Relaxed structures from a DFT study of these cases:
- the reaction N-H* + SiMe2(NMe2)2 → N-SiMe2(NMe2)* + HNMe2 (SiMe2(NMe2)2 = bis(dimethylamino)dimethylsilane) on amorphous Si3N4 with 4.3 NH2 and 4.3 NH per nm²
- bis(dimethylamino)dimethylsilane adsorbed on amorphous Si3N4 with 4.3 NH2 and 4.3 NH per nm²

They can include metastable forms and reference structures, such as a clean host or a free molecule. Learned potentials proposed many of the starting structures, and made any amorphous part.

A slab (C6H46N48Si32), relaxed in r2SCAN+rVV10 with the first 39 atoms held:
132
Lattice="10.7284 0 0 0.5929 10.8538 0 0 0 30" pbc="T T F"
H 2.188 4.547 6
H 5.754 2.33 6.18
H 10.494 4.26 6.169
H 3.997 7.335 6.398
H 6.981 8.052 6.418
H 3.483 2.948 6.589
H 6.258 10.457 6.727
H 5.228 4.858 6.786
Si 1.007 4.578 6.898
H 1.956 8.568 7.009
H 10.335 1.802 7.178
N 3.734 6.919 7.282
Si 5.192 1.868 7.478
N 3.711 2.662 7.536
N 8.811 6.255 7.483
H 2.967 10.382 7.474
N 5.474 0.144 7.553
H 8.732 0.884 7.606
H 11.187 8.916 7.608
N 0.959 6.191 7.706
Si 7.428 7.49 7.714
N 8.138 0.096 7.828
Si 4.791 5.75 7.882
Si 2.231 7.385 7.867
N 10.335 8.554 8.019
N 1.193 3.546 8.276
Si 10.277 6.88 8.401
N 3.258 10.443 8.433
Si 10.619 2.415 8.501
N 6.178 6.616 8.522
Si 6.696 0.455 8.708
N 6.376 2.136 8.84
Si 2.89 3.427 8.774
Si 9.291 9.658 8.783
Si 8.696 4.95 8.914
N 7.897 8.588 8.904
N 9.094 3.269 8.985
N 3.942 4.813 9.137
N 2.371 7.853 9.543
Si 2.261 0.795 9.616
N 0.539 1.139 9.563
Si 3.484 9.261 9.629
Si 7.496 3.03 9.839
N 9.804 5.959 9.788
N 7.275 4.742 9.893
N 3.077 2.261 9.997
N 4.978 8.626 9.995
Si 6.636 8.918 10.036
Si 6.423 6.201 10.216
N 7.1 10.531 10.341
N 9.643 10.523 10.313
Si 3.916 5.096 10.822
N 3.425 10.558 10.808
Si 10.522 0.27 10.897
Si 1.965 7.067 11.099
N 7.026 7.595 11.102
N 5.011 6.282 11.247
N 2.29 5.345 11.265
N 7.786 2.463 11.461
Si 10.039 5.744 11.452
Si 8.422 10.337 11.506
Si 3.65 2.447 11.622
N 4.629 3.792 11.599
Si 4.706 7.944 11.612
N 0.963 9.685 11.608
N 10.528 4.115 11.839
N 11.111 7.055 11.758
N 3.036 7.994 12.137
N 4.738 1.268 12.24
N 10.474 1.354 12.272
Si 9.431 2.774 12.278
Si 4.377 10.705 12.263
Si 1.469 4.261 12.397
Si 10.636 8.575 12.416
N 8.96 8.862 12.367
Si 6.445 1.775 12.541
H 5.073 4.028 12.48
N 8.733 6.034 12.518
N 2.218 2.691 12.58
Si 7.909 7.514 12.55
N 5.259 9.277 12.59
Si 2.147 9.367 12.83
N 7.379 0.389 12.893
Si 1.265 1.395 13.227
H 8.539 5.307 13.198
N 2.942 10.831 13.316
H 5.795 9.132 13.44
H 7.823 10.658 13.703
N 6.187 2.848 13.847
N 8.997 3.197 13.912
N 0.865 8.807 13.87
N 1.63 4.978 13.955
N 7.02 7.64 14.034
H 1.329 5.935 14.063
H 6.898 3.466 14.204
H 6.269 6.969 14.153
H 8.556 2.435 14.417
H 5.349 2.788 14.4
H 9.84 3.431 14.428
H 0.984 8.108 14.589
N 0.775 1.818 14.836
H 1.366 4.413 14.75
H 7.614 7.588 14.866
H 9.829 6.054 15.139
H 9.614 10.145 15.071
H 10.708 1.282 15.165
H 1.523 1.692 15.508
H 7.977 9.966 15.731
H 7.576 5.297 15.806
C 8.993 10.296 15.964
H 8.355 0.522 16.174
C 9.908 6.448 16.16
H 10.622 7.274 16.155
N 8.616 6.924 16.63
H 0.816 9.807 16.588
H 10.318 5.647 16.797
C 7.667 5.831 16.761
H 6.68 6.209 17.03
H 6.297 8.838 17.118
N 9.51 9.566 17.105
C 10.863 9.955 17.438
H 7.973 5.09 17.516
H 10.315 0.166 17.711
Si 8.633 8.251 17.769
C 6.847 8.716 18.054
H 11.237 9.382 18.285
H 6.322 7.965 18.649
H 6.794 9.661 18.599
H 10.457 7.352 19.216
C 9.45 7.745 19.372
H 8.865 6.95 19.843
H 9.519 8.57 20.084

A slab (C6H46N48Si32), relaxed in r2SCAN+rVV10 with the first 39 atoms held:
132
Lattice="10.7284 0 0 0.5929 10.8538 0 0 0 30" pbc="T T F"
H 2.188 4.547 6
H 5.754 2.33 6.18
H 10.494 4.26 6.169
H 3.997 7.335 6.398
H 6.981 8.052 6.418
H 3.483 2.948 6.589
H 6.258 10.457 6.727
H 5.228 4.858 6.786
Si 1.007 4.578 6.898
H 1.956 8.568 7.009
H 10.335 1.802 7.178
N 3.734 6.919 7.282
Si 5.192 1.868 7.478
N 3.711 2.662 7.536
N 8.811 6.255 7.483
H 2.967 10.382 7.474
N 5.474 0.144 7.553
H 8.732 0.884 7.606
H 11.187 8.916 7.608
N 0.959 6.191 7.706
Si 7.428 7.49 7.714
N 8.138 0.096 7.828
Si 4.791 5.75 7.882
Si 2.231 7.385 7.867
N 10.335 8.554 8.019
N 1.193 3.546 8.276
Si 10.277 6.88 8.401
N 3.258 10.443 8.433
Si 10.619 2.415 8.501
N 6.178 6.616 8.522
Si 6.696 0.455 8.708
N 6.376 2.136 8.84
Si 2.89 3.427 8.774
Si 9.291 9.658 8.783
Si 8.696 4.95 8.914
N 7.897 8.588 8.904
N 9.094 3.269 8.985
N 3.942 4.813 9.137
N 2.371 7.853 9.543
Si 2.255 0.796 9.613
N 0.534 1.137 9.565
Si 3.484 9.26 9.632
Si 7.497 3.029 9.837
N 9.805 5.958 9.787
N 7.272 4.738 9.886
N 3.073 2.261 9.997
N 4.979 8.638 10.024
Si 6.643 8.911 10.04
Si 6.427 6.199 10.216
N 7.097 10.529 10.341
N 9.639 10.519 10.319
Si 3.915 5.103 10.82
N 3.411 10.561 10.807
Si 10.518 0.268 10.902
Si 1.958 7.072 11.107
N 7.05 7.582 11.085
N 5.012 6.284 11.243
N 2.289 5.35 11.269
N 7.788 2.462 11.459
Si 10.031 5.742 11.451
Si 8.414 10.335 11.512
Si 3.649 2.451 11.62
N 4.629 3.796 11.596
Si 4.708 7.939 11.632
N 0.953 9.681 11.62
N 10.53 4.115 11.839
N 11.102 7.056 11.769
N 4.734 1.269 12.234
N 3.033 7.993 12.152
Si 4.373 10.706 12.248
N 10.479 1.356 12.277
Si 9.431 2.777 12.28
Si 1.468 4.266 12.4
Si 10.619 8.577 12.432
N 8.939 8.861 12.381
Si 6.446 1.773 12.537
H 5.068 4.052 12.472
N 8.701 6.001 12.498
N 2.224 2.696 12.584
Si 7.902 7.494 12.555
N 5.28 9.285 12.596
Si 2.136 9.364 12.84
N 7.375 0.389 12.896
Si 1.27 1.399 13.227
H 8.628 5.326 13.253
N 2.946 10.826 13.319
H 5.508 9.098 13.564
H 7.798 10.661 13.707
N 6.196 2.819 13.87
N 8.996 3.208 13.912
N 0.852 8.816 13.886
N 1.624 4.982 13.959
N 7.013 7.516 14.026
H 6.857 3.53 14.141
H 1.308 5.936 14.065
H 5.294 2.88 14.311
H 8.517 2.466 14.412
H 9.845 3.403 14.434
H 6.9 6.647 14.524
H 0.964 8.137 14.626
H 1.351 4.414 14.749
H 7.141 8.287 14.671
N 0.798 1.839 14.837
H 4.423 7.613 15.14
H 10.767 1.275 15.204
H 4.556 0.552 15.269
H 8.707 0.154 15.381
H 3.981 9.314 15.377
H 1.572 1.771 15.488
H 7.26 1.1 15.751
C 4.193 8.377 15.895
H 9.396 8.676 15.858
C 7.896 0.286 16.107
N 7.725 9.899 16.212
C 4.629 0.567 16.359
H 3.27 8.067 16.406
H 5.089 1.515 16.648
C 8.615 8.812 16.613
H 8.064 7.874 16.7
H 3.612 0.554 16.759
N 5.271 8.539 16.854
H 5.837 6.501 16.968
H 8.35 0.584 17.067
Si 6.182 9.982 17.054
C 5.511 7.332 17.613
H 9.11 9.011 17.577
H 4.597 7.001 18.125
H 6.28 7.487 18.37
C 6.518 10.244 18.878
H 6.469 0.327 19.028
H 7.127 9.449 19.314
H 5.59 10.302 19.452

A slab (C6H46N48Si32), relaxed in r2SCAN+rVV10 with the first 39 atoms held:
132
Lattice="10.7284 0 0 0.5929 10.8538 0 0 0 30" pbc="T T F"
H 2.188 4.547 6
H 5.754 2.33 6.18
H 10.494 4.26 6.169
H 3.997 7.335 6.398
H 6.981 8.052 6.418
H 3.483 2.948 6.589
H 6.258 10.457 6.727
H 5.228 4.858 6.786
Si 1.007 4.578 6.898
H 1.956 8.568 7.009
H 10.335 1.802 7.178
N 3.734 6.919 7.282
Si 5.192 1.868 7.478
N 3.711 2.662 7.536
N 8.811 6.255 7.483
H 2.967 10.382 7.474
N 5.474 0.144 7.553
H 8.732 0.884 7.606
H 11.187 8.916 7.608
N 0.959 6.191 7.706
Si 7.428 7.49 7.714
N 8.138 0.096 7.828
Si 4.791 5.75 7.882
Si 2.231 7.385 7.867
N 10.335 8.554 8.019
N 1.193 3.546 8.276
Si 10.277 6.88 8.401
N 3.258 10.443 8.433
Si 10.619 2.415 8.501
N 6.178 6.616 8.522
Si 6.696 0.455 8.708
N 6.376 2.136 8.84
Si 2.89 3.427 8.774
Si 9.291 9.658 8.783
Si 8.696 4.95 8.914
N 7.897 8.588 8.904
N 9.094 3.269 8.985
N 3.942 4.813 9.137
N 2.371 7.853 9.543
Si 2.265 0.796 9.616
N 0.543 1.141 9.561
Si 3.485 9.26 9.63
Si 7.496 3.029 9.838
N 9.797 5.966 9.789
N 7.276 4.742 9.896
N 3.078 2.263 9.999
N 4.979 8.623 9.992
Si 6.636 8.92 10.037
Si 6.421 6.201 10.218
N 7.103 10.532 10.343
N 9.648 10.531 10.308
Si 3.919 5.093 10.823
N 3.429 10.56 10.807
Si 10.529 0.269 10.894
Si 1.968 7.066 11.099
N 7.018 7.599 11.113
N 5.009 6.281 11.246
N 2.293 5.342 11.267
N 7.788 2.455 11.457
Si 10.032 5.746 11.45
Si 8.432 10.339 11.502
Si 3.655 2.449 11.624
N 4.637 3.791 11.598
Si 4.71 7.943 11.613
N 0.969 9.682 11.603
N 10.521 4.112 11.817
N 0.386 7.048 11.761
N 3.038 7.998 12.13
N 4.741 1.267 12.244
N 10.483 1.355 12.269
Si 9.435 2.772 12.269
N 8.973 8.862 12.343
Si 4.375 10.706 12.265
Si 1.458 4.262 12.388
Si 10.644 8.574 12.412
Si 6.451 1.767 12.54
H 5.09 4.021 12.477
N 8.727 6.034 12.524
Si 7.922 7.523 12.549
N 2.225 2.702 12.585
N 5.242 9.274 12.602
Si 2.146 9.366 12.832
N 7.384 0.379 12.894
Si 1.271 1.401 13.226
H 8.568 5.327 13.233
N 2.939 10.833 13.312
H 5.894 9.166 13.372
H 7.86 10.661 13.718
N 6.205 2.856 13.833
N 9.014 3.197 13.904
N 0.861 8.811 13.87
N 1.549 4.977 13.957
N 7.093 7.753 14.049
H 1.089 5.869 14.074
H 6.942 3.442 14.192
H 8.59 2.432 14.418
H 5.412 2.754 14.444
H 9.86 3.445 14.409
H 6.338 7.161 14.381
H 0.978 8.132 14.608
H 1.328 4.353 14.722
N 0.801 1.833 14.839
H 7.713 7.926 14.83
H 3.908 8.266 14.854
H 3.289 6.636 15.128
H 10.763 1.273 15.194
H 4.333 4.471 15.285
H 1.573 1.737 15.489
H 7.008 5.233 15.505
C 3.691 7.519 15.626
H 5.757 9.109 16.086
H 2.911 7.947 16.28
C 4.144 4.413 16.359
H 8.457 5.637 16.426
N 4.913 7.205 16.352
H 7.805 3.991 16.488
H 3.061 4.477 16.484
C 7.524 5.054 16.45
H 4.464 3.431 16.721
C 5.527 8.406 16.895
Si 5.018 5.761 17.314
H 6.458 8.152 17.407
N 6.687 5.429 17.568
H 4.872 8.93 17.609
C 7.337 5.227 18.841
H 3.155 6.237 18.837
H 8.249 5.836 18.917
H 7.636 4.178 18.988
C 4.205 5.97 18.986
H 4.226 5.054 19.581
H 4.661 6.766 19.578
H 6.68 5.506 19.664

A slab (C6H46N48Si32), relaxed in r2SCAN+rVV10 with the first 39 atoms held:
132
Lattice="10.7284 0 0 0.5929 10.8538 0 0 0 30" pbc="T T F"
H 2.188 4.547 6
H 5.754 2.33 6.18
H 10.494 4.26 6.169
H 3.997 7.335 6.398
H 6.981 8.052 6.418
H 3.483 2.948 6.589
H 6.258 10.457 6.727
H 5.228 4.858 6.786
Si 1.007 4.578 6.898
H 1.956 8.568 7.009
H 10.335 1.802 7.178
N 3.734 6.919 7.282
Si 5.192 1.868 7.478
N 3.711 2.662 7.536
N 8.811 6.255 7.483
H 2.967 10.382 7.474
N 5.474 0.144 7.553
H 8.732 0.884 7.606
H 11.187 8.916 7.608
N 0.959 6.191 7.706
Si 7.428 7.49 7.714
N 8.138 0.096 7.828
Si 4.791 5.75 7.882
Si 2.231 7.385 7.867
N 10.335 8.554 8.019
N 1.193 3.546 8.276
Si 10.277 6.88 8.401
N 3.258 10.443 8.433
Si 10.619 2.415 8.501
N 6.178 6.616 8.522
Si 6.696 0.455 8.708
N 6.376 2.136 8.84
Si 2.89 3.427 8.774
Si 9.291 9.658 8.783
Si 8.696 4.95 8.914
N 7.897 8.588 8.904
N 9.094 3.269 8.985
N 3.942 4.813 9.137
N 2.371 7.853 9.543
Si 2.256 0.797 9.612
N 0.535 1.145 9.567
Si 3.472 9.262 9.64
Si 7.492 3.033 9.843
N 9.796 5.968 9.789
N 7.276 4.75 9.9
N 3.076 2.262 9.995
N 4.974 8.64 9.993
Si 6.623 8.929 10.009
Si 6.405 6.203 10.218
N 7.099 10.532 10.341
N 9.645 10.523 10.303
Si 3.914 5.084 10.821
N 3.4 10.567 10.811
Si 10.523 0.263 10.897
Si 1.997 7.076 11.11
N 6.945 7.636 11.143
N 4.995 6.274 11.229
N 2.298 5.344 11.274
Si 10.056 5.75 11.45
N 7.77 2.463 11.467
Si 8.43 10.299 11.488
Si 3.64 2.436 11.622
N 4.63 3.779 11.612
Si 4.775 7.947 11.632
N 0.964 9.673 11.597
N 10.529 4.109 11.813
N 0.409 7.049 11.754
N 3.075 8.022 12.136
N 4.718 1.245 12.23
N 10.449 1.348 12.278
Si 9.423 2.783 12.269
N 8.961 8.824 12.316
Si 4.325 10.699 12.28
Si 1.463 4.259 12.392
Si 10.638 8.562 12.407
Si 6.425 1.743 12.531
H 5.023 4.057 12.503
N 8.76 6.041 12.529
N 2.207 2.681 12.576
Si 7.896 7.488 12.561
N 5.221 9.282 12.698
Si 2.127 9.354 12.847
H 6.186 9.572 12.834
N 7.271 0.286 12.86
H 8.506 5.266 13.134
Si 1.242 1.395 13.231
N 2.906 10.829 13.33
H 8.157 10.84 13.776
N 6.223 2.739 13.908
N 8.99 3.26 13.883
N 0.838 8.808 13.861
N 1.602 4.956 13.957
N 6.972 7.409 13.996
H 6.788 3.554 14.085
H 1.281 5.903 14.106
H 6.219 8.035 14.233
H 8.452 2.598 14.43
H 5.319 2.771 14.353
H 9.825 3.492 14.412
H 1.35 4.358 14.732
H 0.857 8.205 14.681
N 0.758 1.835 14.837
H 3.552 6.656 14.82
H 7.377 6.971 14.808
H 10.669 1.336 15.164
H 3.458 8.327 15.401
H 1.497 1.69 15.516
H 9.855 6.034 15.518
H 9.233 8.444 15.598
C 3.705 7.304 15.692
H 4.775 7.284 15.943
H 1.972 9.975 16.268
H 3.106 4.806 16.477
C 10.357 6.206 16.481
C 9.816 8.544 16.522
H 10.23 9.552 16.531
H 0.44 5.479 16.563
N 10.881 7.558 16.557
N 2.916 6.88 16.836
C 3.267 5.547 17.274
H 9.628 5.993 17.28
C 2.03 9.633 17.304
H 9.118 8.443 17.369
Si 1.625 7.817 17.463
H 4.327 5.493 17.558
H 3.043 9.819 17.666
H 1.349 10.246 17.9
H 2.676 5.252 18.142
C 1.359 7.331 19.251
H 0.973 6.314 19.354
H 0.618 7.997 19.702
H 2.275 7.402 19.842

A slab (C6H46N48Si32), relaxed in r2SCAN+rVV10 with the first 39 atoms held:
132
Lattice="10.7284 0 0 0.5929 10.8538 0 0 0 30" pbc="T T F"
H 2.188 4.547 6
H 5.754 2.33 6.18
H 10.494 4.26 6.169
H 3.997 7.335 6.398
H 6.981 8.052 6.418
H 3.483 2.948 6.589
H 6.258 10.457 6.727
H 5.228 4.858 6.786
Si 1.007 4.578 6.898
H 1.956 8.568 7.009
H 10.335 1.802 7.178
N 3.734 6.919 7.282
Si 5.192 1.868 7.478
N 3.711 2.662 7.536
N 8.811 6.255 7.483
H 2.967 10.382 7.474
N 5.474 0.144 7.553
H 8.732 0.884 7.606
H 11.187 8.916 7.608
N 0.959 6.191 7.706
Si 7.428 7.49 7.714
N 8.138 0.096 7.828
Si 4.791 5.75 7.882
Si 2.231 7.385 7.867
N 10.335 8.554 8.019
N 1.193 3.546 8.276
Si 10.277 6.88 8.401
N 3.258 10.443 8.433
Si 10.619 2.415 8.501
N 6.178 6.616 8.522
Si 6.696 0.455 8.708
N 6.376 2.136 8.84
Si 2.89 3.427 8.774
Si 9.291 9.658 8.783
Si 8.696 4.95 8.914
N 7.897 8.588 8.904
N 9.094 3.269 8.985
N 3.942 4.813 9.137
N 2.371 7.853 9.543
Si 2.256 0.798 9.611
N 0.536 1.139 9.56
Si 3.472 9.264 9.642
Si 7.496 3.03 9.843
N 9.789 5.979 9.784
N 7.278 4.748 9.902
N 3.075 2.263 9.996
N 4.975 8.641 9.99
Si 6.624 8.929 10.008
Si 6.409 6.204 10.219
N 7.103 10.532 10.341
N 9.653 10.516 10.304
Si 3.924 5.077 10.829
N 3.396 10.568 10.814
Si 10.532 0.259 10.9
Si 1.999 7.071 11.117
N 6.946 7.638 11.142
N 5 6.274 11.235
N 2.311 5.337 11.307
Si 10.039 5.751 11.436
N 7.788 2.451 11.461
Si 8.436 10.288 11.485
Si 3.645 2.44 11.624
N 4.643 3.773 11.605
Si 4.785 7.951 11.63
N 0.958 9.665 11.613
N 10.509 4.11 11.768
N 0.406 7.033 11.764
N 3.079 8.021 12.136
N 4.722 1.248 12.238
N 10.477 1.35 12.269
Si 9.442 2.765 12.259
N 8.963 8.812 12.313
Si 4.326 10.703 12.284
Si 1.421 4.233 12.371
Si 10.637 8.55 12.416
Si 6.441 1.732 12.523
H 5.102 3.999 12.483
N 8.738 6.025 12.517
N 2.207 2.694 12.576
Si 7.895 7.488 12.573
N 5.226 9.288 12.692
H 6.189 9.585 12.825
N 7.267 0.263 12.859
Si 2.13 9.35 12.851
H 8.457 5.25 13.106
Si 1.258 1.389 13.272
N 2.908 10.819 13.338
H 7.626 0.007 13.766
N 6.263 2.815 13.828
N 9.09 3.22 13.906
N 0.843 8.788 13.872
N 1.246 4.811 14.007
H 0.864 5.747 14.083
N 7.053 7.471 14.054
H 7.079 3.308 14.167
H 9.86 3.78 14.265
H 6.281 8.084 14.263
H 8.968 2.439 14.541
H 5.572 2.615 14.533
H 2.083 4.76 14.576
H 6.986 6.62 14.595
H 2.841 6.935 14.627
H 0.923 8.155 14.652
H 4.56 6.582 14.767
N 0.827 1.662 14.911
H 0.722 2.624 15.203
C 3.732 7.114 15.24
H 3.952 8.191 15.183
H 4.108 3.853 15.267
H 1.427 1.169 15.557
H 7.976 4.978 16.188
C 4.018 3.754 16.353
H 6.741 3.749 16.463
H 2.972 3.519 16.571
N 3.554 6.677 16.61
H 4.608 2.89 16.67
C 7.149 4.684 16.846
H 1.46 6.985 16.753
H 7.493 7.321 16.802
N 6.13 5.716 16.883
Si 4.465 5.355 17.216
C 2.404 7.28 17.24
H 2.462 8.376 17.19
C 6.657 6.966 17.414
H 5.88 7.733 17.399
H 7.583 4.482 17.839
H 2.337 6.996 18.29
H 7.02 6.859 18.449
C 4.109 5.176 19.043
H 3.076 4.885 19.247
H 4.752 4.396 19.461
H 4.314 6.098 19.591

A slab (C6H46N48Si32), relaxed in r2SCAN+rVV10 with the first 39 atoms held:
132
Lattice="10.7284 0 0 0.5929 10.8538 0 0 0 30" pbc="T T F"
H 2.188 4.547 6
H 5.754 2.33 6.18
H 10.494 4.26 6.169
H 3.997 7.335 6.398
H 6.981 8.052 6.418
H 3.483 2.948 6.589
H 6.258 10.457 6.727
H 5.228 4.858 6.786
Si 1.007 4.578 6.898
H 1.956 8.568 7.009
H 10.335 1.802 7.178
N 3.734 6.919 7.282
Si 5.192 1.868 7.478
N 3.711 2.662 7.536
N 8.811 6.255 7.483
H 2.967 10.382 7.474
N 5.474 0.144 7.553
H 8.732 0.884 7.606
H 11.187 8.916 7.608
N 0.959 6.191 7.706
Si 7.428 7.49 7.714
N 8.138 0.096 7.828
Si 4.791 5.75 7.882
Si 2.231 7.385 7.867
N 10.335 8.554 8.019
N 1.193 3.546 8.276
Si 10.277 6.88 8.401
N 3.258 10.443 8.433
Si 10.619 2.415 8.501
N 6.178 6.616 8.522
Si 6.696 0.455 8.708
N 6.376 2.136 8.84
Si 2.89 3.427 8.774
Si 9.291 9.658 8.783
Si 8.696 4.95 8.914
N 7.897 8.588 8.904
N 9.094 3.269 8.985
N 3.942 4.813 9.137
N 2.371 7.853 9.543
Si 2.261 0.794 9.615
N 0.538 1.137 9.562
Si 3.485 9.26 9.628
Si 7.495 3.03 9.838
N 9.802 5.962 9.788
N 7.274 4.741 9.893
N 3.078 2.26 9.995
N 4.98 8.625 9.997
Si 6.638 8.918 10.039
Si 6.423 6.2 10.216
N 7.102 10.531 10.345
N 9.644 10.519 10.315
Si 3.916 5.099 10.822
N 3.426 10.558 10.806
Si 10.524 0.265 10.898
Si 1.962 7.07 11.101
N 7.033 7.592 11.103
N 5.012 6.284 11.248
N 2.29 5.347 11.263
N 7.786 2.46 11.458
Si 10.038 5.744 11.45
Si 8.425 10.337 11.512
Si 3.652 2.448 11.619
N 4.63 3.794 11.596
Si 4.702 7.945 11.614
N 0.963 9.679 11.611
N 10.527 4.112 11.826
N 11.109 7.054 11.764
N 3.034 7.996 12.136
N 4.741 1.27 12.237
N 10.477 1.355 12.269
Si 9.432 2.774 12.273
Si 4.379 10.708 12.259
Si 1.466 4.26 12.388
Si 10.639 8.575 12.433
N 8.961 8.863 12.378
Si 6.447 1.776 12.543
H 5.081 4.025 12.474
N 8.728 6.025 12.516
Si 7.921 7.51 12.544
N 2.221 2.694 12.576
N 5.255 9.278 12.591
Si 2.146 9.368 12.835
N 7.382 0.389 12.899
Si 1.266 1.4 13.223
H 8.574 5.319 13.227
N 2.942 10.836 13.309
H 5.809 9.133 13.428
H 7.858 10.678 13.727
N 6.188 2.858 13.84
N 9.003 3.203 13.906
N 0.869 8.815 13.88
N 1.604 4.968 13.953
N 7.037 7.65 14.035
H 1.224 5.897 14.078
H 6.903 3.473 14.195
H 6.382 6.911 14.261
H 8.566 2.447 14.421
H 5.351 2.8 14.396
H 9.845 3.452 14.416
H 1.364 4.366 14.73
H 1.005 8.189 14.662
N 0.788 1.829 14.832
H 7.623 7.814 14.844
H 3.464 6.826 14.919
H 10.711 1.314 15.167
H 4.27 8.359 15.261
H 1.535 1.692 15.505
H 3.724 10.673 15.636
C 3.839 7.471 15.722
H 4.653 6.924 16.233
H 0.655 10.071 16.261
H 1.686 6.035 16.432
N 2.773 7.829 16.638
C 3.896 10.517 16.706
H 4.921 10.161 16.84
H 3.231 0.633 17.21
C 2.121 6.668 17.213
C 0.929 10.047 17.319
Si 2.654 9.343 17.462
H 0.263 0.209 17.716
H 2.823 6.041 17.786
H 10.922 9.432 17.843
H 1.326 6.973 17.895
H 4.525 7.746 18.68
N 2.952 9.047 19.142
C 4.17 8.358 19.512
H 4.98 9.05 19.794
H 1.493 10.336 19.918
C 2.431 9.866 20.214
H 3.998 7.691 20.367
H 3.129 10.662 20.52
H 2.23 9.254 21.103

A slab (H28N46Si31), relaxed in r2SCAN+rVV10 with the first 39 atoms held:
105
Lattice="10.7284 0 0 0.5929 10.8538 0 0 0 30" pbc="T T F"
H 2.188 4.547 6
H 5.754 2.33 6.18
H 10.494 4.26 6.169
H 3.997 7.335 6.398
H 6.981 8.052 6.418
H 3.483 2.948 6.589
H 6.258 10.457 6.727
H 5.228 4.858 6.786
Si 1.007 4.578 6.898
H 1.956 8.568 7.009
H 10.335 1.802 7.178
N 3.734 6.919 7.282
Si 5.192 1.868 7.478
N 3.711 2.662 7.536
N 8.811 6.255 7.483
H 2.967 10.382 7.474
N 5.474 0.144 7.553
H 8.732 0.884 7.606
H 11.187 8.916 7.608
N 0.959 6.191 7.706
Si 7.428 7.49 7.714
N 8.138 0.096 7.828
Si 4.791 5.75 7.882
Si 2.231 7.385 7.867
N 10.335 8.554 8.019
N 1.193 3.546 8.276
Si 10.277 6.88 8.401
N 3.258 10.443 8.433
Si 10.619 2.415 8.501
N 6.178 6.616 8.522
Si 6.696 0.455 8.708
N 6.376 2.136 8.84
Si 2.89 3.427 8.774
Si 9.291 9.658 8.783
Si 8.696 4.95 8.914
N 7.897 8.588 8.904
N 9.094 3.269 8.985
N 3.942 4.813 9.137
N 2.371 7.853 9.543
Si 2.261 0.795 9.615
N 0.538 1.137 9.561
Si 3.485 9.261 9.629
Si 7.496 3.029 9.838
N 9.803 5.96 9.788
N 7.274 4.74 9.892
N 3.077 2.261 9.996
N 4.979 8.625 9.999
Si 6.638 8.917 10.039
Si 6.424 6.199 10.216
N 7.101 10.53 10.344
N 9.644 10.519 10.316
Si 3.916 5.099 10.822
N 3.426 10.559 10.806
Si 10.524 0.266 10.897
Si 1.962 7.069 11.101
N 7.037 7.589 11.097
N 5.012 6.284 11.249
N 2.291 5.347 11.266
N 7.788 2.459 11.458
Si 10.04 5.742 11.451
Si 8.423 10.338 11.511
Si 3.652 2.448 11.62
N 4.631 3.793 11.595
Si 4.698 7.945 11.614
N 0.964 9.681 11.61
N 10.53 4.113 11.833
N 11.108 7.056 11.76
N 3.032 7.994 12.141
N 4.74 1.269 12.238
N 10.48 1.354 12.268
Si 9.435 2.773 12.274
Si 4.377 10.706 12.261
Si 1.47 4.262 12.397
Si 10.635 8.577 12.423
N 8.957 8.863 12.375
Si 6.448 1.775 12.541
H 5.082 4.027 12.473
N 8.729 6.025 12.515
Si 7.917 7.508 12.542
N 2.223 2.694 12.58
N 5.262 9.278 12.585
Si 2.144 9.368 12.838
N 7.384 0.39 12.899
Si 1.269 1.397 13.224
H 8.581 5.32 13.229
N 2.944 10.831 13.315
H 5.772 9.127 13.448
H 7.847 10.671 13.72
N 6.192 2.855 13.842
N 9.005 3.194 13.908
N 0.858 8.815 13.876
N 1.618 4.978 13.955
N 7.027 7.639 14.031
H 1.297 5.929 14.066
H 6.903 3.479 14.188
H 6.34 6.919 14.223
H 8.557 2.436 14.412
H 5.35 2.811 14.39
H 9.85 3.421 14.423
H 0.964 8.15 14.628
H 1.363 4.405 14.748
N 0.784 1.825 14.832
H 7.615 7.745 14.847
H 10.733 1.272 15.17
H 1.541 1.718 15.497
